Relaxed crystal structures

MgBeGe2As4 (I-4), relaxed in r2SCAN:
{"group": "I-4", "cell": {"a": 5.635, "c": 11.178}, "sites": [["Be", "2a", 0, 0, 0], ["Mg", "2c", 0, 0.5, 0.25], ["Ge", "2b", 0, 0, 0.5], ["Ge", "2d", 0, 0.5, 0.75], ["As", "8g", 0.2285, 0.247, 0.8836]]}

MgBeSn2As4 (I-4), relaxed in r2SCAN:
{"group": "I-4", "cell": {"a": 5.809, "c": 11.766}, "sites": [["Be", "2a", 0, 0, 0], ["Mg", "2c", 0, 0.5, 0.25], ["Sn", "2b", 0, 0, 0.5], ["Sn", "2d", 0, 0.5, 0.75], ["As", "8g", 0.2271, 0.2221, 0.8841]]}
